Relaxed structures: Im-3m Li(111) on P6/mmm SrAg5(0001)

4 cells of Li(111) on 3 of SrAg5(0001), with [1-10] along [1-100]; the film is strained by +0.4% and +0.4% in the plane and −0.1% along its normal. The learned potential PET-MAD placed the film on the substrate, for up to three pairs of terminations. DFT then relaxed up to 6 Å on each side of the interface, with the rest of the substrate held and the rest of the film rigid, and the same atoms of each slab alone.

The interface (Ag45Li48Sr9), relaxed in r2SCAN+rVV10:
102
Lattice="0 9.8673 0 -8.5453 -4.9336 0 0 0 38.4" pbc="T T F"
Ag -5.697 -3.281 7.463
Ag -2.851 -1.643 7.459
Ag -2.848 1.652 7.463
Ag -5.699 3.29 7.459
Ag -0.002 3.29 7.459
Ag 0 6.586 7.463
Sr -8.544 -4.929 7.698
Sr -5.695 0.004 7.698
Sr -2.847 4.938 7.698
Ag -7.121 -2.467 9.771
Ag -4.273 -2.467 9.771
Ag -2.851 -0.002 9.77
Ag -7.122 2.467 9.771
Ag -4.272 2.467 9.771
Ag -1.425 2.467 9.771
Ag -5.7 4.931 9.77
Ag -0.003 4.931 9.77
Ag -1.424 7.401 9.771
Ag -5.697 -3.289 12.054
Ag -2.848 -1.645 12.054
Sr -5.697 0 12.054
Sr 0 0 12.054
Ag -2.848 1.644 12.054
Ag -5.697 3.289 12.054
Ag 0 3.289 12.054
Sr -2.848 4.934 12.054
Ag 0 6.578 12.054
Ag -7.125 -2.461 14.337
Ag -4.254 -2.453 14.34
Ag -4.274 2.442 14.313
Ag -7.13 2.462 14.348
Ag -1.43 2.456 14.339
Ag -5.694 4.923 14.322
Ag -0.009 4.944 14.337
Ag -1.417 7.417 14.337
Ag -2.839 -0.003 14.356
Sr -2.851 4.925 16.398
Sr -5.726 -0.021 16.526
Sr -8.522 -4.896 16.583
Ag -5.649 3.231 16.596
Ag -0.052 3.323 16.61
Ag -5.661 6.568 16.57
Ag -2.893 1.635 16.653
Ag -0.067 6.615 16.66
Ag -2.754 8.244 16.68
Ag -7.107 -2.431 18.8
Ag -4.294 -2.373 18.838
Ag -5.688 4.913 18.803
Ag -7.09 2.453 18.868
Ag -1.447 2.487 18.934
Ag -0.103 4.957 18.939
Ag -2.758 0.044 19.019
Ag -4.279 2.469 18.995
Ag -1.372 7.452 19.163
Li -3.064 5.213 19.621
Li -5.468 0.032 19.908
Li -8.313 4.84 20.012
Li -8.402 -1.77 20.912
Li -5.756 6.452 20.863
Li -3.14 -1.67 21.127
Li -7.688 1.286 21.126
Li -2.925 3.136 21.226
Li -5.805 3.501 21.269
Li -1.77 0.813 21.667
Li -1.657 5.811 21.865
Li -6.039 -1.231 22.454
Li -4.59 1.16 22.834
Li -0.33 8.328 22.939
Li -4.33 5.813 23.148
Li -0.5 3.566 23.419
Li -7.417 -3.864 23.542
Li -3.245 -1.397 24.025
Li -7.379 0.955 24.063
Li -3.202 3.393 24.143
Li -6.093 3.537 24.794
Li -1.655 0.957 24.892
Li -1.727 5.98 25.005
Li -6.047 -1.598 25.197
Li -4.585 0.973 26.145
Li -0.313 3.44 26.145
Li -4.585 5.907 26.145
Li -0.313 8.373 26.145
Li -7.428 -3.962 27.015
Li -3.155 -1.495 27.015
Li -7.428 0.972 27.015
Li -3.155 3.439 27.015
Li -6.002 -1.494 28.145
Li -1.729 0.973 28.145
Li -6.002 3.44 28.145
Li -1.729 5.907 28.145
Li -4.58 0.97 29.175
Li -0.307 3.437 29.175
Li -4.58 5.904 29.175
Li -0.307 8.371 29.175
Li -7.425 -3.958 29.83
Li -3.153 -1.491 29.83
Li -7.425 0.976 29.83
Li -3.153 3.443 29.83
Li -5.999 -1.493 31.161
Li -1.727 0.974 31.161
Li -5.999 3.441 31.161
Li -1.727 5.908 31.161

The strained slab of Im-3m Li(111) alone (Li48), relaxed in r2SCAN+rVV10:
48
Lattice="0 9.8673 0 -8.5453 -4.9336 0 0 0 25.6" pbc="T T F"
Li -4.583 0.957 7.228
Li -0.302 3.413 7.228
Li -4.608 5.923 7.226
Li -0.32 8.391 7.224
Li -7.44 0.974 8.444
Li -3.165 3.447 8.442
Li -7.434 -3.97 8.477
Li -3.159 -1.499 8.463
Li -6.011 -1.493 9.146
Li -1.742 0.977 9.144
Li -6.007 3.431 9.147
Li -1.736 5.903 9.145
Li -4.585 0.965 10.256
Li -0.312 3.434 10.257
Li -4.586 5.901 10.257
Li -0.314 8.37 10.256
Li -7.429 -3.964 11.335
Li -3.159 -1.501 11.331
Li -7.43 0.969 11.321
Li -3.158 3.433 11.321
Li -6.005 -1.5 12.235
Li -1.731 0.965 12.234
Li -6.004 3.433 12.235
Li -1.73 5.898 12.233
Li -4.577 0.965 13.322
Li -0.304 3.431 13.322
Li -4.577 5.898 13.322
Li -0.304 8.365 13.322
Li -7.419 -3.97 14.192
Li -3.147 -1.503 14.192
Li -7.419 0.964 14.192
Li -3.147 3.43 14.192
Li -5.993 -1.502 15.322
Li -1.721 0.965 15.322
Li -5.993 3.431 15.322
Li -1.721 5.898 15.322
Li -4.571 0.962 16.352
Li -0.298 3.429 16.352
Li -4.571 5.895 16.352
Li -0.298 8.362 16.352
Li -7.417 -3.966 17.006
Li -3.144 -1.499 17.006
Li -7.417 0.967 17.006
Li -3.144 3.434 17.006
Li -5.991 -1.501 18.337
Li -1.718 0.966 18.337
Li -5.991 3.433 18.337
Li -1.718 5.899 18.337

The interface (Ag45Li48Sr9), relaxed in r2SCAN+rVV10:
102
Lattice="0 9.8673 0 -8.5453 -4.9336 0 0 0 38.4" pbc="T T F"
Ag -7.127 -2.464 7.245
Ag -4.277 -2.462 7.244
Ag -2.854 0.004 7.246
Ag -7.126 2.471 7.244
Ag -4.279 2.469 7.245
Ag -1.429 2.471 7.244
Ag -5.702 4.938 7.246
Ag -0.006 4.938 7.246
Ag -1.43 7.403 7.245
Sr -8.542 -4.931 9.379
Sr -5.693 0.002 9.379
Sr -2.845 4.936 9.379
Ag -5.696 -3.284 9.499
Ag -8.541 -1.641 9.5
Ag -2.845 -1.641 9.5
Ag -2.848 1.65 9.499
Ag -5.693 3.293 9.5
Ag 0.001 6.583 9.499
Ag -7.121 -2.467 11.759
Ag -4.273 -2.467 11.759
Ag -2.848 0 11.759
Ag -7.121 2.467 11.759
Ag -4.273 2.467 11.759
Ag -1.424 2.467 11.759
Ag -5.697 4.934 11.759
Ag 0 4.934 11.759
Ag -1.424 7.4 11.759
Ag -5.707 -3.275 14.037
Ag -2.849 -1.635 14.038
Sr -5.694 -0.003 13.967
Sr 0 0.003 13.988
Ag -8.52 1.653 14.037
Ag -2.839 1.654 14.04
Ag -5.716 3.265 14.037
Ag -0.007 3.284 14.039
Sr -2.853 4.941 14.002
Ag -7.139 -2.46 16.321
Ag -2.842 0.019 16.315
Ag -4.276 2.472 16.302
Ag -1.436 2.489 16.341
Ag -5.708 4.919 16.275
Ag 0.001 4.94 16.298
Ag -4.27 7.395 16.31
Ag -1.407 7.402 16.283
Ag -7.123 2.468 16.376
Sr -5.696 -0.003 18.241
Sr -0.02 0.036 18.34
Sr -2.85 4.934 18.338
Ag -5.724 6.488 18.594
Ag -2.767 8.22 18.597
Ag -2.905 1.71 18.694
Ag -5.609 3.339 18.692
Ag -0.042 3.386 18.693
Ag -0.083 6.513 18.696
Li -4.149 7.191 20.541
Li -7.194 2.589 20.621
Li -7.014 -2.33 20.698
Li -3.014 -0.025 20.716
Li -1.421 2.463 20.922
Li -5.84 5.022 21.014
Li -1.431 7.572 21.011
Li -4.231 2.706 21.221
Li -0.226 5.023 21.225
Li -5.859 0.293 21.753
Li -0.138 0.228 22.351
Li -4.561 -1.982 22.946
Li -3.007 5.234 22.921
Li -7.48 -1.933 23.421
Li -3.116 0.557 23.426
Li -7.264 2.691 23.393
Li -1.655 2.876 24.109
Li -5.93 5.422 24.071
Li -1.72 7.852 24.064
Li -5.864 0.333 24.508
Li -4.515 2.96 25.047
Li -0.27 5.389 25.046
Li -0.217 0.394 25.315
Li -4.467 -2.108 25.591
Li -7.342 -2.048 26.366
Li -3.069 0.419 26.366
Li -7.342 2.886 26.366
Li -3.069 5.353 26.366
Li -5.911 0.418 27.236
Li -1.639 2.885 27.236
Li -5.911 5.352 27.236
Li -1.639 7.819 27.236
Li -4.485 -2.048 28.366
Li -0.213 0.419 28.366
Li -4.485 2.886 28.366
Li -0.213 5.353 28.366
Li -7.336 -2.051 29.396
Li -3.063 0.416 29.396
Li -7.336 2.883 29.396
Li -3.063 5.35 29.396
Li -5.909 0.422 30.05
Li -1.636 2.889 30.05
Li -5.909 5.356 30.05
Li -1.636 7.822 30.05
Li -4.483 -2.046 31.381
Li -0.21 0.42 31.381
Li -4.483 2.887 31.381
Li -0.21 5.354 31.381
